Relaxed point defects in Mg5Cd4Au2 (C2/m)

Each is one defect in a periodic cell, named by the atoms that it adds and removes. Nearby atoms may have rearranged, and its site needn't be the most stable one. Unless it was free, the lattice is the bulk crystal's, which may come from another functional.

One Cd vacancy (Au12Cd23Mg30), relaxed in r2SCAN:
65
Lattice="0 9.8529 0 -9.5448 -14.7794 0.2845 -23.9794 -29.5587 14.616" pbc="T T T"
Mg -0.016 3.3 0.01
Mg -0.016 6.553 0.01
Mg -9.59 -14.779 0.319
Mg -3.438 -3.3 0.645
Mg -3.438 3.3 0.645
Mg -3.437 0 0.661
Cd -7.475 -9.853 1.776
Cd -7.512 -6.558 1.763
Cd -7.512 -3.295 1.763
Au -11.018 -13.111 2.052
Au -10.999 -9.853 2.066
Au -11.018 -6.595 2.052
Cd -5.1 -4.926 2.607
Cd -5.107 -1.676 2.593
Cd -5.107 1.676 2.593
Mg -9.276 -11.512 3.597
Mg -9.276 -8.193 3.597
Mg -9.275 -4.926 3.611
Mg -12.242 -14.779 4.017
Mg -12.307 -11.461 4.058
Mg -12.307 -8.245 4.058
Cd -16.273 -21.244 5.009
Cd -16.273 -18.168 5.009
Cd -16.46 -14.779 4.998
Au -10.541 -13.102 5.594
Au -10.538 -9.853 5.578
Au -10.541 -6.604 5.594
Cd -14.058 -16.365 5.838
Cd -14.058 -13.194 5.838
Mg -18.052 -22.968 6.932
Mg -18.085 -19.706 6.927
Mg -18.052 -16.444 6.932
Mg -12.065 -11.437 7.275
Mg -12.065 -8.269 7.275
Mg -11.974 -4.926 7.293
Mg -15.347 -18.114 7.904
Mg -15.347 -11.445 7.904
Mg -15.422 -14.779 7.984
Cd -19.496 -24.632 9.037
Cd -19.51 -21.368 9.033
Cd -19.51 -18.044 9.033
Au -22.949 -27.912 9.32
Au -22.949 -21.353 9.32
Au -22.957 -24.632 9.404
Cd -17.102 -19.706 9.857
Cd -17.091 -16.442 9.877
Cd -17.091 -13.117 9.877
Mg -21.249 -26.29 10.909
Mg -21.249 -22.974 10.909
Mg -21.261 -19.706 10.899
Mg -24.255 -29.559 11.311
Mg -24.258 -26.301 11.31
Mg -24.258 -22.963 11.31
Cd -28.42 -36.122 12.296
Cd -28.42 -32.849 12.296
Cd -28.408 -29.559 12.289
Au -22.568 -24.632 12.829
Au -22.556 -27.931 12.908
Au -22.556 -21.333 12.908
Cd -26.036 -31.204 13.133
Cd -26.036 -27.914 13.133
Cd -26.026 -24.632 13.113
Mg -30.106 -37.772 14.249
Mg -30.106 -31.198 14.249
Mg -30.081 -34.485 14.261
